Relaxed surfaces of GaGeNaO4 (I-4)

Miller indices refer to the conventional cell with roughly a = 5.1 Å, c = 7.7 Å. A slab's termination, or an adsorbate's site, needn't be the most stable one. Unless it was free, the lattice is the bulk crystal's, which may come from another functional.

A (100) slab (4 Ga, 4 Ge, 4 Na and 16 O atoms), relaxed in r2SCAN:
28
Lattice="5.145 0 0 0 7.6037 0 0 0 24.9847" pbc="T T F"
O 4.209 6.798 7.574
O 1.295 4.827 7.835
Na 2.48 0.162 8.42
Ge 5.093 5.756 8.526
Ga 2.404 4.233 9.063
O 4.103 4.534 9.432
O 0.887 6.504 9.881
O 1.779 2.823 10.018
O 3.816 0.905 10.385
Ge 2.603 1.831 11.228
Ga 0.027 7.509 11.15
Na 0.007 3.665 11.269
O 1.342 0.898 12
O 3.383 2.793 12.461
O 4.334 6.595 12.524
O 1.231 4.7 12.984
Na 2.565 7.466 13.716
Ga 2.546 3.707 13.835
Ge 5.114 5.632 13.756
O 3.902 4.707 14.6
O 0.794 6.625 14.967
O 1.686 2.702 15.103
O 3.614 0.732 15.553
Ga 0.168 0.431 15.922
Ge 2.624 1.955 16.459
Na 0.093 3.963 16.565
O 1.278 1.025 17.15
O 3.508 2.996 17.41

A (301) slab (7 Ga, 7 Ge, 7 Na and 28 O atoms), relaxed in r2SCAN with the first 21 atoms held:
49
Lattice="5.145 0 0 -2.5725 11.6921 0 0 0 27.2644" pbc="T T F"
Ga 2.573 3.143 11.342
O -1.757 9.929 11.49
Ge 0 4.997 11.76
Na 2.573 6.851 12.178
O 3.921 3.891 12.346
O 1.757 1.918 12.448
O 1.224 11.667 12.429
Ga 2.573 10.56 13.015
O 0.815 5.654 13.162
Ge 2.573 0.722 13.433
Na 0 2.577 13.851
O -1.224 11.309 14.019
O -1.349 7.393 14.102
O 1.757 9.335 14.121
Ga 0 6.285 14.688
O 3.388 1.379 14.835
Ge 2.573 8.14 15.106
Na 0 9.994 15.524
O 1.349 7.034 15.692
O 1.224 3.118 15.775
O -0.815 5.06 15.794
O 3.481 1.349 7.422
O 1.639 3.708 7.745
Ge 2.235 2.249 8.282
Na -0.246 4.301 8.649
Ga 4.508 0.86 8.814
O 1.115 1.064 9.025
O -1.45 8.758 9.109
O 1.509 10.846 9.395
O 3.368 2.336 9.805
Ge 2.433 9.547 10.06
Ga -0.334 7.88 10.186
O 1.355 8.234 10.566
Na -0.303 11.6 10.65
O 1.227 4.274 10.737
O -0.819 6.226 10.722
Ga 2.459 1.905 16.388
O -1.731 8.96 16.39
Ge -0.033 3.824 16.829
O 1.69 0.409 17.207
O 3.767 2.777 17.298
Na 2.465 5.372 17.338
O 1.292 10.582 17.399
Ga -2.113 10.349 17.592
O 0.682 4.335 18.283
Ge 0.21 11.413 18.576
O -1.017 10.216 18.999
Na -0.369 2.504 19.445
O 3.485 0.771 19.657

A (123) slab (7 Ga, 7 Ge, 7 Na and 28 O atoms), relaxed in r2SCAN with the first 21 atoms held:
49
Lattice="5.2621 0 0 -2.5153 11.2263 0 0 0 27.8036" pbc="T T F"
O 3.349 5.337 11.875
Ga 0.232 1.231 11.975
Ge 0.347 10.689 12.4
O 3.748 0.969 12.498
O 0.658 2.936 12.521
O -1.335 11.06 12.707
Na 2.978 8.92 12.826
O 0.834 9.49 13.579
Ga 2.978 5.383 13.678
Ge 0.347 3.615 14.104
O 1.233 5.121 14.202
O 3.405 7.089 14.225
O 3.927 3.986 14.411
Na 2.978 1.846 14.53
O 0.834 2.416 15.283
Ga 0.463 9.536 15.382
Ge 3.094 7.767 15.808
O 3.405 0.015 15.928
O -1.282 9.273 15.906
O 1.411 8.138 16.114
Na 0.463 5.999 16.234
O 1.558 2.712 7.863
Ga 2.663 3.967 8.782
O 3.996 2.746 9.022
O 3.298 5.69 8.985
Ge 0.445 2.69 9.238
Na 2.867 0.791 9.377
O 1.238 4.07 9.988
O 0.66 1.191 10.166
Ge 2.925 6.373 10.535
O -1.533 7.955 10.734
Ga 0.208 8.277 10.688
O 1.24 6.869 10.766
O 0.663 9.996 10.772
Na 0.346 5.005 11.69
O 3.516 6.434 16.866
Ga 0.711 2.472 17.152
O 4.198 2.241 17.496
Ge 3.384 0.664 17.582
O 1.223 4.242 17.59
O 1.703 1.163 17.903
Ga 2.707 5.541 18.242
O 1.339 10.853 18.834
Na -1.715 10.586 18.949
O 3.968 4.741 19.225
O 1.308 6.166 19.234
Ge 0.449 4.609 19.319
Na 3.11 2.668 19.908
O 0.919 3.302 20.262

A (112) slab (4 Ga, 4 Ge, 4 Na and 16 O atoms), relaxed in r2SCAN with the first 10 atoms held:
28
Lattice="5.2621 0 0 0 7.2762 0 0 0 25.2687" pbc="T T F"
Ga 0 0 10.904
Ge 2.631 1.819 10.904
Na 0 3.638 10.904
O 2.32 2.108 12.602
O 4.892 6.899 12.667
O 4.492 4.016 13.084
O 1.798 5.168 13.147
Na 2.747 0 13.532
Ga 2.747 3.638 13.532
Ge 0.116 5.457 13.532
O 4.648 7.122 7.516
Na 2.45 0.267 7.743
O 4.339 4.126 7.979
O 1.623 5.427 7.978
Ge 5.152 5.701 8.26
Ga 2.736 4.271 8.715
O 2.088 3.25 10.018
O 4.841 5.725 10.034
O 1.725 0.423 10.392
O 4.322 1.566 10.577
O 5.027 5.883 15.228
O 2.366 3.323 15.268
O 1.985 0.483 15.546
Ga 0.231 0.279 15.732
O 4.465 1.649 16.145
Ge 2.702 1.948 16.336
Na 0.438 3.671 16.804
O 1.979 2.299 17.799
